Relaxed structures: amorphous SiO2/HfO2 with an oxide layer of 75% La and 25% Be

Each slab has the added oxide between SiO2 below and HfO2 above. Learned potentials melted, quenched and relaxed it. DFT then relaxed only its middle, for up to 12 steps.

A slab (Be2Hf24La6O107Si24), relaxed in r2SCAN:
163
Lattice="10.5 0 0 0 10.5 0 0 0 29" pbc="T T F"
O 9.89 1.242 5.128
O 2.17 0.05 5.168
O 4.675 0.869 5.194
O 7.197 1.579 5.37
O 4.207 8.718 5.53
O 5.341 3.475 5.649
Si 0.76 0.581 5.821
Si 3.661 10.243 5.798
Si 5.706 1.906 5.913
O 4.379 6.017 5.907
O 2.787 3.875 6.01
Si 8.631 1.666 6.121
Si 4.265 4.461 6.362
Si 4.683 7.5 6.52
O 0.191 9.733 6.527
O 1.183 1.843 6.746
O 8.65 3.185 6.71
O 0.354 4.46 6.678
O 6.298 7.531 6.782
Si 1.56 3.396 6.957
O 8.454 5.859 7.085
Si 9.352 4.511 7.314
O 8.646 0.603 7.363
O 3.704 10.429 7.423
O 5.608 1.663 7.53
Si 7.62 7.162 7.669
O 8.622 8.437 7.666
Si 9.533 9.768 7.67
O 3.813 7.754 7.876
O 4.452 4.374 7.987
Si 4.726 0.668 8.453
O 2.054 3.38 8.503
O 9.582 4.357 8.91
O 10.426 10.104 8.979
Si 3.58 3.489 9.125
O 7.343 6.882 9.219
O 4.043 1.839 9.4
Si 4.067 8.404 9.381
O 5.027 9.844 9.376
O 9.158 1.855 9.785
O 4.951 7.255 10.077
Si 9.796 0.413 10.215
Si 9.501 3.382 10.193
O 3.717 4.171 10.539
Si 6.452 7.081 10.541
O 2.913 8.688 10.452
O 8.6 9.928 10.605
O 0.413 3.358 10.965
O 8.312 3.758 11.306
O 0.377 0.719 11.382
O 6.518 5.686 11.361
O 6.887 8.281 11.518
O 0.972 7.276 11.65
Be 2.423 7.666 11.591
O 6.486 0.498 11.717
Si 7.51 9.747 11.774
La 4.139 0.559 11.944
O 9.076 6.186 11.898
Si 0.835 2.17 12.021
Si 7.881 5.154 12.047
O 2.406 2.187 12.283
Si 10.446 6.678 12.691
O 3.344 7.052 12.743
La 3.866 4.413 12.763
O 8.282 9.962 13.176
O 5.093 2.359 13.31
O 4.61 9.315 13.283
La 7.353 1.974 13.417
O 10.454 2.457 13.364
O 0.479 5.372 13.517
O 7.375 4.804 13.567
O 9.902 7.781 13.766
Si 4.222 7.866 13.865
Be 9.349 9.209 13.973
O 5.506 6.776 14.103
Hf 0.779 3.78 14.668
O 2.687 3.805 14.668
Si 6.458 5.619 14.775
O 3.434 8.15 15.282
O 5.532 4.459 15.391
O 9.574 9.659 15.418
O 7.155 1.268 15.492
O 7.48 6.085 15.911
La 4.375 2.429 16.004
O 10.393 2.465 16.193
O 10.471 4.959 16.217
La 9.543 7.283 16.215
O 2.41 1.517 16.452
Hf 8.272 0.072 16.568
O 7.463 8.779 16.885
Si 10.056 3.72 17.167
Hf 2.976 8.549 17.171
O 1.311 7.472 17.457
O 8.604 3.747 17.834
Hf 1.183 1.377 17.914
O 6.052 2.502 17.944
O 3.893 3.922 17.923
La 6.294 4.829 17.899
O 4.402 7.338 17.863
O 9.734 0.385 18.003
O 4.481 9.931 18.017
O 1.956 10.085 18.26
O 7.087 0.205 18.501
O 0.503 3.42 18.488
O 9.451 6.891 18.486
Hf 6.204 8.765 18.474
O 6.417 6.853 19.134
Si 6.426 1.575 19.17
Hf 0.87 7.1 19.398
O 2.583 1.776 19.477
Hf 3.214 3.801 19.68
O 2.392 5.668 19.656
O 2.594 8.282 19.748
Hf 3.453 10.344 19.734
Hf 4.131 6.892 19.841
Hf 9.24 3.501 19.864
O 7.751 8.795 19.923
Hf 8.972 10.464 19.859
O 7.782 1.913 20.017
O 7.696 4.829 19.979
Hf 8.273 6.754 20.052
O 5.16 1.322 20.172
O 10.258 1.611 20.341
O 4.835 4.992 20.264
O 10.353 8.69 20.314
O 4.999 8.779 20.316
O 10.26 5.339 20.356
O 3.824 3.413 21.958
O 9.075 3.407 21.954
O 3.817 6.923 21.962
O 9.069 6.917 21.955
O 3.815 10.42 21.959
O 9.066 10.418 21.953
O 1.103 3.415 22.146
O 6.352 3.415 22.146
O 1.095 6.917 22.154
O 6.344 6.918 22.156
O 1.093 10.418 22.153
O 6.343 10.416 22.155
Hf 5.231 1.667 22.442
Hf 10.481 1.667 22.439
Hf 5.235 5.164 22.443
Hf 10.486 5.163 22.437
Hf 5.229 8.668 22.447
Hf 10.48 8.668 22.439
Hf 2.568 3.415 23.541
Hf 7.82 3.412 23.538
Hf 2.566 6.917 23.544
Hf 7.819 6.915 23.54
Hf 2.564 10.418 23.543
Hf 7.816 10.416 23.54
O 3.859 1.667 23.916
O 9.109 1.662 23.912
O 3.863 5.166 23.912
O 9.114 5.161 23.906
O 3.858 8.672 23.919
O 9.11 8.667 23.91
O 1.417 1.67 23.968
O 6.669 1.668 23.967
O 1.423 5.164 23.967
O 6.675 5.163 23.967
O 1.417 8.668 23.967
O 6.67 8.666 23.97

A slab (Be2Hf24La6O107Si24), relaxed in r2SCAN:
163
Lattice="10.5 0 0 0 10.5 0 0 0 29" pbc="T T F"
O 2.688 8.373 5.199
O 5.634 8.903 5.238
O 8.114 7.74 5.296
O 8.917 5.226 5.531
O 0.233 7.231 5.52
O 9.83 2.774 5.743
O 7.098 3.295 5.947
O 2.514 5.866 5.868
Si 4.132 8.754 5.9
O 1.936 1.716 6.019
Si 9.237 6.753 5.958
Si 1.753 7.309 6.046
Si 7.04 8.724 6.042
O 4.581 2.198 6.208
Si 8.638 3.799 6.244
O 4.945 4.82 6.189
O 7.721 10.191 6.262
O 3.812 10.216 6.508
O 10.269 0.332 6.615
Si 0.407 1.832 6.57
Si 5.612 3.394 6.612
Si 3.354 1.25 6.72
Si 3.883 5.871 6.764
O 4.424 7.41 6.788
Si 8.854 0.055 7.374
O 9.16 6.843 7.581
O 6.888 8.104 7.564
O 1.863 7.658 7.665
O 8.757 3.938 7.871
O 0.353 2.418 8.108
O 8.46 1.379 8.224
O 5.71 3.415 8.216
O 3.043 1.366 8.288
O 3.432 5.638 8.319
Si 8.254 7.881 8.436
O 9.001 9.326 8.419
Si 9.342 2.672 8.702
Si 2.546 6.866 8.943
O 1.489 9.857 9.134
Si 2.761 0.386 9.523
Si 5.655 4.027 9.749
O 5.803 5.697 9.758
O 1.313 6.351 9.869
O 7.99 7.295 9.873
O 3.359 7.805 9.964
O 4.196 10.236 9.976
O 9.428 2.56 10.313
O 4.356 3.43 10.49
O 6.871 3.468 10.637
Si 6.601 6.819 10.562
Si 0.845 9.996 10.632
O 5.775 8.19 10.758
Si 4.301 8.808 10.801
O 2.004 0.653 11.007
O 9.906 0.038 11.059
O 7.406 0.792 11.187
Si 8.88 1.347 11.274
Si 0.887 6.857 11.327
O 0.84 8.541 11.45
O 9.909 6.238 11.589
La 5.569 1.985 11.791
O 7.156 6.379 12.025
O 3.889 9.07 12.338
O 1.887 6.42 12.513
Si 8.654 6.313 12.591
O 9.225 1.734 12.851
O 8.612 4.964 13.536
O 8.984 7.557 13.6
O 5.626 0.363 13.831
O 6.287 3.22 13.879
La 0.01 9.29 13.985
Hf 2.576 6.409 14.337
Hf 4.447 9.328 14.271
Si 9.576 2.058 14.385
O 0.51 2.775 14.377
Si 7.483 4.125 14.406
O 4.204 7.373 14.588
O 3.078 4.59 14.915
O 8.455 2.985 15.137
O 1.173 7.589 15.122
O 2.752 10.111 15.079
O 9.368 0.651 15.216
O 7.125 5.165 15.596
La 6.364 1.325 15.655
Hf 1.738 3.485 15.74
La 9.184 6.499 15.765
O 9.603 8.831 16.087
O 5.567 9.436 16.09
O 4.048 1.753 16.151
O 0.573 4.965 16.225
Si 2.864 0.694 16.296
O 1.444 1.496 16.408
Be 9.174 10.25 16.622
La 1.007 8.553 17.623
O 7.795 10.29 17.588
La 6.06 5.264 17.695
O 7.559 7.098 17.724
O 2.758 10.393 17.737
Hf 6.288 8.79 17.84
O 10.206 0.12 17.863
O 2.101 3.456 17.935
O 10.068 6.701 17.936
O 9.971 3.327 18.019
O 2.209 6.536 17.97
O 6.92 3.051 18.135
O 4.905 7.34 18.31
Hf 0.657 1.768 18.411
Hf 0.704 5.104 18.356
O 5.309 9.969 19.048
Be 6.169 2.066 19.093
O 4.642 1.94 19.323
O 4.48 4.946 19.357
Hf 8.532 3.385 19.522
Hf 3.426 6.763 19.48
Hf 8.709 6.945 19.501
Hf 8.757 10.309 19.495
Hf 3.322 3.408 19.584
O 9.918 8.657 19.591
Hf 3.59 10.498 19.576
O 9.793 5.093 19.819
O 2.077 1.604 19.938
O 9.773 1.618 19.874
O 7.321 5.169 19.887
O 7.389 8.632 19.92
O 2.557 8.664 19.858
O 7.258 1.56 20.047
O 2.013 5.081 20.048
O 3.249 3.379 21.646
O 8.501 3.372 21.648
O 3.255 6.871 21.646
O 8.504 6.874 21.646
O 3.254 10.37 21.649
O 8.503 10.371 21.648
O 0.724 3.372 21.843
O 5.974 3.373 21.843
O 0.73 6.875 21.838
O 5.979 6.874 21.845
O 0.728 10.373 21.844
O 5.978 10.372 21.84
Hf 1.84 1.623 22.133
Hf 7.092 1.623 22.132
Hf 1.843 5.124 22.13
Hf 7.091 5.123 22.132
Hf 1.847 8.624 22.132
Hf 7.096 8.623 22.133
Hf 4.504 3.373 23.23
Hf 9.755 3.372 23.232
Hf 4.508 6.873 23.232
Hf 9.761 6.873 23.227
Hf 4.511 10.371 23.23
Hf 9.758 10.37 23.232
O 3.215 1.629 23.601
O 8.463 1.624 23.605
O 3.211 5.126 23.607
O 8.464 5.126 23.603
O 3.22 8.622 23.606
O 8.47 8.624 23.606
O 0.404 1.622 23.659
O 5.654 1.621 23.655
O 0.405 5.123 23.653
O 5.653 5.122 23.656
O 0.411 8.621 23.655
O 5.661 8.624 23.657

A slab (Be2Hf24La6O107Si24), relaxed in r2SCAN:
163
Lattice="10.5 0 0 0 10.5 0 0 0 29" pbc="T T F"
O 8.064 9.692 5.118
O 6.904 7.275 5.359
O 8.141 2.042 5.559
O 1.685 6.778 5.629
O 9.667 7.594 5.634
O 1.143 9.414 5.623
O 4.306 6.373 5.756
Si 8.178 8.204 5.823
O 1.596 1.596 5.937
O 2.412 4.269 5.997
Si 8.206 0.493 6.113
Si 0.683 7.931 6.157
O 10.346 3.455 6.312
Si 2.838 5.842 6.283
Si 5.647 7.048 6.412
Si 0.858 0.258 6.505
O 9.749 0.4 6.627
Si 1.409 3.101 6.57
Si 8.802 3.103 6.636
O 8.108 4.556 6.811
O 5.395 8.51 7.141
O 6.993 0.261 7.208
O 7.948 8.412 7.444
O 6.148 6.028 7.56
O 0.767 7.976 7.787
O 2.857 6.079 7.877
Si 6.639 9.309 7.876
O 8.52 2.298 8.032
O 1.36 10.481 8.028
Si 7.375 5.182 8.128
O 1.627 2.932 8.157
Si 0.899 9.18 8.878
O 8.443 6.008 9.011
O 6.852 3.969 9.062
Si 8.242 3.055 9.45
Si 2.507 6.571 9.395
O 6.407 9.502 9.437
Si 0.949 3.747 9.469
O 9.819 3.638 9.597
O 1.986 8.143 9.732
O 1.462 5.307 9.77
O 10.152 9.499 9.847
O 3.919 6.523 10.248
O 7.679 2.108 10.616
Si 8.233 6.125 10.632
O 1.522 2.868 10.714
O 6.654 6.604 10.706
O 9.356 7.243 11.044
Si 6.448 9.556 11.053
Si 5.162 6.924 11.216
Si 9.511 8.826 11.198
O 8.423 4.822 11.506
O 7.995 9.312 11.524
O 5.28 8.524 11.551
O 6.074 0.449 11.718
O 5.048 2.707 11.719
Si 6.57 2.002 11.822
Si 1.244 2.561 12.25
O 0.011 9.292 12.416
O 0.059 1.486 12.564
O 4.912 6.207 12.655
O 2.628 1.928 12.872
Si 4.164 2.453 13.056
O 0.881 3.879 13.148
Be 0.998 5.458 13.127
O 7.208 2.549 13.174
O 2.353 6.154 13.151
Si 10.379 0.093 13.455
O 10.26 6.242 13.535
O 3.895 3.964 13.749
La 8.742 4.164 13.729
Si 3.792 5.605 13.652
O 4.893 1.545 14.158
O 8.972 10.488 14.176
Be 7.997 9.354 14.3
O 1.16 0.056 14.465
La 2.344 8.441 14.465
O 6.476 9.467 14.507
O 6.832 5.227 14.722
O 8.532 7.943 14.842
Si 9.832 6.921 14.947
O 3.994 6.19 15.138
O 9.688 2.559 15.443
La 1.421 2.309 15.547
O 0.544 7.857 15.495
La 5.757 3.559 15.584
La 6.196 7.287 15.582
Hf 5.566 0.241 15.755
O 9.415 5.644 15.848
O 4.073 9.143 15.928
O 6.964 1.653 16.139
O 3.545 1.774 16.269
Hf 8.712 2.199 17.163
O 6.747 9.696 17.184
O 7.548 3.922 17.436
O 7.584 6.982 17.549
La 8.998 8.963 17.452
O 10.015 0.638 17.663
O 2.407 3.871 17.684
O 10.112 3.67 17.828
O 5.006 7.083 17.777
O 4.806 0.38 17.916
O 4.953 3.82 17.888
Hf 8.956 5.439 17.917
O 10.209 7.059 17.892
Hf 3.82 8.957 17.96
O 2.532 7.343 18.127
Hf 3.725 2.142 18.22
Hf 3.612 5.53 18.325
O 2.224 10.048 18.27
O 7.471 1.792 18.954
Hf 6.384 0.069 19.248
Hf 0.745 0.386 19.327
Hf 6.471 3.645 19.305
Hf 0.97 3.699 19.328
Hf 6.455 7.178 19.298
O 2.144 1.957 19.389
Hf 0.95 7.109 19.381
O 7.536 5.402 19.535
O 7.56 8.931 19.503
O 2.21 5.41 19.709
O 4.934 8.934 19.726
O 0.009 8.988 19.737
O 5.055 2.054 19.833
O 10.204 5.43 19.783
O 4.977 5.49 19.82
O 10.214 2.07 19.904
O 0.922 0.223 21.459
O 6.171 0.229 21.467
O 0.922 3.73 21.46
O 6.178 3.726 21.468
O 0.926 7.225 21.46
O 6.177 7.22 21.465
O 3.646 0.228 21.662
O 8.892 0.226 21.652
O 3.647 3.726 21.654
O 8.898 3.73 21.665
O 3.65 7.226 21.662
O 8.899 7.229 21.657
Hf 10.008 1.976 21.94
Hf 4.764 5.475 21.948
Hf 10.013 5.48 21.945
Hf 4.76 8.977 21.948
Hf 10.011 8.979 21.942
Hf 4.762 1.978 21.951
Hf 2.171 0.226 23.047
Hf 7.425 0.225 23.049
Hf 2.174 3.725 23.044
Hf 2.174 7.225 23.048
Hf 7.427 7.226 23.05
Hf 7.426 3.727 23.055
O 0.875 1.976 23.413
O 6.128 1.98 23.427
O 0.876 5.481 23.423
O 6.129 5.476 23.426
O 0.879 8.978 23.417
O 6.131 8.976 23.419
O 3.316 1.98 23.472
O 8.57 1.972 23.468
O 3.318 5.472 23.467
O 8.572 5.481 23.473
O 3.32 8.975 23.473
O 8.573 8.979 23.47

A slab (Be2Hf24La6O107Si24), relaxed in r2SCAN:
163
Lattice="10.5 0 0 0 10.5 0 0 0 29" pbc="T T F"
O 3.106 8.949 5.337
O 0.48 10.253 5.366
O 5.95 8.423 5.488
O 4.925 0.256 5.818
O 8.492 9.428 5.925
Si 4.584 9.181 6.015
O 8.967 1.576 6.066
Si 1.683 9.349 6.06
Si 9.61 0.079 6.245
O 7.892 6.78 6.163
Si 7.364 8.308 6.332
O 0.907 7.991 6.454
O 6.48 2.259 6.581
O 8.209 4.13 6.757
O 10.202 5.732 6.876
Si 5.309 1.259 7.022
Si 8.014 2.541 6.989
Si 8.597 5.654 7.107
O 3.987 2.076 7.39
O 2.145 10.183 7.372
Si 0.682 6.831 7.532
O 4.511 8.769 7.609
O 10.131 0.107 7.802
O 2.105 6.207 7.904
O 7.072 8.589 7.916
O 5.833 0.377 8.285
Si 1.116 0.447 8.365
O 1.533 2.036 8.35
O 8.243 2.182 8.56
Si 3.064 2.583 8.588
Si 5.747 9.278 8.555
O 3.358 4.165 8.656
O 8.265 6.064 8.657
O 0.012 7.313 8.937
Si 2.675 5.5 9.223
O 3.947 6.354 9.809
O 3.733 1.982 9.945
O 1.124 10.367 9.896
O 5.454 8.702 10.004
Si 8.407 2.552 10.106
Si 8.018 5.609 10.213
O 7.735 4.014 10.334
O 1.42 5.615 10.275
Si 0.228 6.722 10.418
O 2.903 8.599 10.434
O 9.964 2.749 10.594
Si 4.253 7.747 10.577
O 9.405 6.001 10.975
Si 1.556 9.24 10.983
O 7.854 1.338 11.061
O 6.866 6.314 11.105
O 0.479 8.058 11.309
Si 4.003 2.648 11.414
O 2.89 3.863 11.427
O 5.402 3.184 11.904
O 4.761 7.522 12.085
Si 10.332 2.903 12.164
O 3.495 1.451 12.413
Si 6.239 6.962 12.486
O 1.813 9.866 12.45
O 0.832 1.74 12.641
O 0.513 4.277 12.575
Si 2.132 4.635 12.627
Si 8.109 1.138 12.666
O 2.223 6.188 12.906
Si 2.132 0.849 12.962
O 8.923 2.631 13.025
O 7.162 8.095 13.163
O 9.128 0.069 13.286
O 6.757 1.172 13.523
O 5.936 5.923 13.703
La 6.46 3.707 13.88
O 2.728 3.938 14.004
La 9.068 8.457 14.372
O 2.247 0.826 14.58
La 1.937 6.114 15.19
O 10.032 6.219 15.167
O 4.936 2.499 15.312
O 3.174 7.955 15.388
Hf 6.198 0.847 15.515
La 9.881 1.446 15.474
O 4.67 10.055 15.454
Hf 2.899 2.659 15.558
La 5.593 7.785 15.574
O 0.862 3.062 15.818
O 7.734 2.151 15.893
O 7.912 4.548 15.943
O 7.785 7.163 15.857
O 7.515 9.759 15.865
O 0.668 9.575 15.958
Hf 2.759 9.781 15.987
Si 8.741 5.905 16.138
O 3.179 4.204 16.806
Be 7.772 3.331 17.037
O 2.614 1.243 17.155
O 5.551 6.159 17.498
O 6.148 0.742 17.588
O 2.016 6.428 17.589
O 9.499 0.46 17.719
O 9.338 5.861 17.655
La 0.685 4.41 17.834
O 9.235 8.447 17.769
O 9.03 3.081 18.047
O 5.64 8.792 17.97
O 2.626 9.257 18.003
Hf 0.405 9.467 18.008
Hf 7.553 9.689 18.004
O 6.374 3.345 18.121
Hf 4.683 4.467 18.085
Be 4.219 9.291 18.789
Hf 2.523 1.414 19.179
Hf 5.834 1.716 19.238
O 4.039 2.764 19.19
Hf 9.615 1.722 19.297
O 0.942 2.683 19.276
Hf 9.211 6.973 19.331
Hf 5.88 7.112 19.314
Hf 2.284 7.155 19.361
O 0.553 8.149 19.516
O 7.572 8.298 19.539
O 4.258 0.226 19.636
O 0.725 0.261 19.656
O 7.685 0.635 19.664
O 4.208 5.515 19.711
O 4.09 8.069 19.735
O 0.64 5.656 19.815
O 7.581 5.766 19.797
O 2.41 1.507 21.402
O 5.911 1.507 21.406
O 9.411 1.508 21.405
O 2.412 6.759 21.411
O 5.911 6.755 21.409
O 9.415 6.759 21.408
O 2.415 4.231 21.601
O 5.914 4.228 21.602
O 9.415 4.231 21.605
O 2.414 9.48 21.604
O 5.915 9.478 21.6
O 9.413 9.48 21.602
Hf 0.663 0.094 21.887
Hf 4.165 0.092 21.886
Hf 7.665 0.094 21.889
Hf 0.664 5.346 21.893
Hf 4.165 5.345 21.891
Hf 7.664 5.343 21.89
Hf 2.414 2.756 22.988
Hf 5.913 2.756 22.992
Hf 9.414 2.756 22.991
Hf 2.413 8.009 22.996
Hf 5.913 8.007 22.992
Hf 9.413 8.008 22.993
O 0.663 1.461 23.358
O 4.163 1.461 23.356
O 7.664 1.46 23.363
O 0.666 3.902 23.415
O 4.163 3.902 23.416
O 7.662 3.902 23.417
O 0.663 6.713 23.367
O 4.165 6.711 23.364
O 7.664 6.712 23.362
O 0.663 9.155 23.415
O 4.165 9.153 23.416
O 7.662 9.153 23.416

A slab (Be2Hf24La6O107Si24), relaxed in r2SCAN:
163
Lattice="10.5 0 0 0 10.5 0 0 0 29" pbc="T T F"
O 5.563 3.87 5.173
O 8.309 4.967 5.187
O 2.836 3.386 5.407
O 0.028 6.51 5.447
O 0.514 9.245 5.563
O 0.252 3.848 5.671
O 1.137 1.319 5.865
Si 7.028 4.199 5.875
Si 9.777 5.136 5.909
Si 4.324 3.213 6.049
O 6.629 0.207 6.068
O 9.182 0.542 6.087
O 7.637 2.713 6.083
Si 1.472 2.885 6.144
O 4.456 1.588 6.178
O 4.326 9.26 6.227
Si 0.607 7.782 6.277
Si 0.201 0.11 6.398
Si 5.103 0.162 6.62
Si 7.81 1.194 6.583
O 2.194 7.564 6.595
O 6.644 5.121 7.17
Si 3.623 8.075 7.166
O 4.559 6.758 7.379
O 4.365 4.037 7.472
O 9.522 5.233 7.496
O 10.154 7.907 7.6
O 1.792 2.909 7.735
Si 5.218 5.362 7.938
O 0.399 10.289 8.019
O 5.194 0.178 8.227
O 7.838 1.337 8.185
O 3.38 8.829 8.591
O 10.038 2.99 8.839
Si 10.381 8.952 8.832
O 2.944 0.997 9.035
Si 9.469 4.571 8.955
Si 3.934 10.247 9.112
Si 1.931 2.257 9.232
Si 8.556 2.342 9.26
O 8.008 3.904 9.441
O 5.302 5.576 9.524
O 9.087 9.423 9.738
O 0.864 8.11 9.812
O 10.184 5.64 9.93
O 2.495 3.536 10.042
O 0.97 1.53 10.388
O 8.639 1.451 10.599
O 4.432 9.892 10.606
Si 0.655 6.735 10.71
O 2.164 6.009 10.854
Si 8.849 10.401 11.025
Si 2.154 4.425 11.341
O 4.348 1.825 11.546
La 5.036 6.14 11.647
Si 3.987 0.284 11.866
Si 0.98 0.905 11.875
O 7.528 10.093 11.918
O 10.229 10.297 11.934
O 2.391 0.046 12.118
O 5.936 4.141 12.132
O 0.792 4.162 12.076
O 0.107 7.207 12.119
O 3.458 4.188 12.346
Si 4.766 3.106 12.476
O 6.491 7.918 12.873
Si 6.496 9.537 13.042
O 4.942 10.152 13.038
O 0.755 1.817 13.148
Be 0.664 3.308 13.302
O 5.026 2.457 13.922
O 2.658 7.042 13.941
La 0.822 8.442 13.854
O 5.15 6.152 14.425
O 6.887 9.861 14.578
O 0.638 3.935 14.727
Hf 7.4 7.275 14.687
O 9.126 8.184 14.768
O 7.926 5.359 14.943
O 2.102 10.331 15.001
Si 3.705 6.621 15.083
O 8.75 2.583 15.477
La 5.618 4.035 15.482
La 4.608 0.371 15.749
Hf 9.396 4.312 15.768
La 8.639 0.319 15.945
O 3.264 5.189 15.865
O 3.699 2.449 16.077
Hf 2.123 3.553 16.165
O 3.836 7.821 16.167
O 6.585 7.499 16.401
Si 1.517 0.07 16.482
O 0.887 1.605 16.706
O 6.577 1.511 16.763
O 0.254 9.562 16.765
O 0.455 4.503 17.178
O 2.767 10.214 17.464
O 8.667 3.953 17.887
O 5.737 4.098 17.89
O 8.788 6.801 17.913
O 8.428 9.374 17.948
O 5.389 9.361 17.968
O 1.66 7.495 18.081
Hf 3.48 8.343 18.104
Hf 6.998 7.958 18.231
Hf 0.05 2.848 18.313
O 2.162 3.201 18.305
Hf 10.29 8.116 18.343
O 9.087 1.457 18.429
Hf 7.059 2.586 18.378
O 4.434 1.635 18.946
O 4.164 6.542 18.91
Be 3.469 2.777 19.048
La 1.879 5.503 19.408
Hf 8.755 5.387 19.546
Hf 5.378 5.12 19.614
O 6.952 6.435 19.59
Hf 5.176 0.008 19.679
Hf 8.568 10.451 19.71
O 6.926 1.18 19.788
O 10.355 6.56 19.803
O 10.259 9.301 19.939
O 10.395 3.83 20.021
O 3.686 9.155 20.027
O 3.733 3.936 20.09
O 7.122 3.917 20.101
O 6.999 9.148 20.089
O 1.776 10.38 21.747
O 5.281 10.377 21.747
O 8.779 10.381 21.748
O 1.785 5.13 21.761
O 5.284 5.129 21.761
O 8.786 5.134 21.767
O 5.283 2.602 21.949
O 5.282 7.848 21.945
O 1.784 7.85 21.944
O 1.78 2.603 21.952
O 8.782 2.607 21.955
O 8.783 7.853 21.953
Hf 0.033 3.721 22.248
Hf 3.532 3.718 22.241
Hf 7.032 3.72 22.246
Hf 0.034 8.968 22.229
Hf 3.533 8.966 22.227
Hf 7.032 8.966 22.231
Hf 1.779 1.128 23.335
Hf 5.28 1.128 23.334
Hf 8.779 1.128 23.337
Hf 1.786 6.384 23.342
Hf 5.283 6.382 23.343
Hf 8.785 6.385 23.349
O 0.041 5.088 23.724
O 3.536 5.087 23.715
O 7.033 5.087 23.721
O 0.028 10.333 23.704
O 3.531 10.335 23.699
O 7.029 10.334 23.703
O 0.03 2.275 23.77
O 3.53 2.276 23.764
O 7.029 2.275 23.768
O 0.037 7.531 23.763
O 3.534 7.532 23.763
O 7.031 7.53 23.764

A slab (Be2Hf24La6O107Si24), relaxed in r2SCAN:
163
Lattice="10.5 0 0 0 10.5 0 0 0 29" pbc="T T F"
O 8.124 0.929 5.193
O 7.974 6.078 5.337
O 9.106 3.44 5.394
O 7.489 8.835 5.41
O 5.513 0.102 5.506
O 0.269 1.223 5.465
Si 9.298 1.867 5.831
Si 7.098 10.354 5.855
O 2.879 0.58 6.005
O 4.642 2.486 6.098
Si 8.251 4.642 6.116
O 5.643 7.14 6.13
Si 7.268 7.373 6.091
O 6.774 4.021 6.316
O 1.047 9.253 6.27
Si 1.318 0.357 6.386
Si 4.408 0.924 6.39
O 4.247 4.987 6.353
O 2.831 7.26 6.449
Si 5.257 3.793 6.784
Si 4.265 6.544 6.773
Si 1.547 7.996 7.176
O 7.22 0.104 7.467
O 9.171 1.807 7.451
O 9.016 5.047 7.505
O 0.276 7.023 7.459
O 8.074 7.434 7.524
O 1.049 0.831 7.923
O 4.71 0.629 7.98
Si 9.333 6.546 8.079
O 5.75 8.758 8.283
O 5.366 3.629 8.397
O 4.401 6.579 8.395
Si 6.03 10.327 8.521
Si 10.263 1.562 8.604
O 2.059 8.61 8.584
Si 4.161 8.137 8.926
O 2.837 3.448 8.957
O 0.221 2.953 9.291
Si 4.34 3.514 9.611
O 9.456 6.687 9.67
O 9.599 0.671 9.791
O 6.366 0.174 10.02
Si 1.578 3.482 9.966
O 4.505 2.174 10.498
O 1.308 4.977 10.463
O 4.116 8.428 10.497
O 4.554 4.724 10.649
Si 9.676 7.321 11.139
O 2.988 0.162 11.207
O 9.7 8.932 11.155
Si 9.515 0.037 11.29
O 2.018 2.597 11.261
O 7.001 8.409 11.334
Si 6.673 9.979 11.436
Si 3.339 1.694 11.524
Si 3.81 9.406 11.798
O 8 0.244 11.936
O 0.589 6.984 11.859
Si 1.435 5.598 11.962
O 8.509 6.547 12.017
Si 4.475 5.338 12.146
O 5.679 6.414 12.22
O 10.427 0.843 12.307
O 2.978 5.936 12.292
O 5.308 9.993 12.33
Si 7.072 7.215 12.45
La 8.886 3.175 12.782
O 6.681 2.626 12.871
O 3.919 1.886 13.027
O 0.684 4.606 12.983
O 3.173 8.792 13.093
O 4.715 4.298 13.346
Si 5.252 2.767 13.575
Be 0.008 0.971 13.883
O 7.122 7.597 14.003
Be 10.483 5.138 14.257
O 9.256 1.705 14.43
O 9.012 4.735 14.422
O 1.211 0.509 14.642
La 4.905 8.488 14.818
La 1.365 8.722 15.003
O 5.333 2.254 15.091
O 3.347 6.932 15.122
O 0.52 6.228 15.178
La 3.014 1.592 15.753
La 8.627 6.67 15.819
La 7.496 1.418 15.908
O 2.435 3.825 16.061
O 3.183 9.585 16.117
O 6.38 9.779 16.097
O 9.772 8.645 16.211
Hf 2.287 5.806 16.276
O 1.76 7.503 17.48
O 8.422 2.561 17.689
O 8.655 5.32 17.722
O 3.819 5.413 17.718
O 4.149 2.441 17.75
O 8.157 0.027 17.899
O 1.059 2.446 17.923
O 1.05 5.06 17.985
O 1.095 10.12 18.01
O 4.916 7.893 18.127
Hf 6.339 9.359 18.069
O 4.595 10.445 18.094
O 7.805 7.886 18.166
Hf 2.987 9.1 18.224
Hf 9.737 9.196 18.15
Hf 2.742 3.681 18.32
Hf 9.916 3.718 18.336
Hf 4.48 6.335 19.377
Hf 8.25 6.328 19.406
Hf 1.221 6.496 19.444
O 10.039 7.61 19.36
Hf 1.09 1.119 19.519
Hf 4.594 1.39 19.491
Hf 8.06 1.378 19.507
O 6.343 2.336 19.585
O 2.882 7.649 19.737
O 6.367 5.647 19.784
O 2.774 2.379 19.892
O 9.846 2.417 19.857
O 2.809 10.345 19.913
O 6.473 10.259 19.92
O 9.83 10.371 19.918
O 2.845 5.065 19.969
O 9.871 5.092 19.96
O 1.111 1.021 21.597
O 4.611 1.028 21.594
O 8.111 1.028 21.596
O 1.115 6.271 21.601
O 4.612 6.279 21.598
O 8.111 6.28 21.601
O 1.113 3.745 21.791
O 4.612 3.753 21.794
O 8.115 3.754 21.789
O 1.112 8.995 21.782
O 4.613 9.002 21.796
O 8.111 9.002 21.794
Hf 2.862 4.867 22.084
Hf 6.364 4.871 22.079
Hf 9.866 4.869 22.082
Hf 2.861 10.115 22.075
Hf 6.362 10.119 22.081
Hf 9.863 10.117 22.076
Hf 1.111 2.277 23.182
Hf 4.611 2.28 23.18
Hf 8.112 2.284 23.178
Hf 1.112 7.532 23.18
Hf 4.611 7.53 23.185
Hf 8.111 7.534 23.185
O 2.861 0.985 23.547
O 9.861 0.988 23.549
O 6.359 0.99 23.55
O 2.86 3.427 23.612
O 6.364 3.431 23.604
O 9.862 3.43 23.609
O 2.865 6.238 23.555
O 6.36 6.24 23.553
O 9.862 6.24 23.554
O 2.857 8.68 23.606
O 6.362 8.682 23.613
O 9.866 8.682 23.605
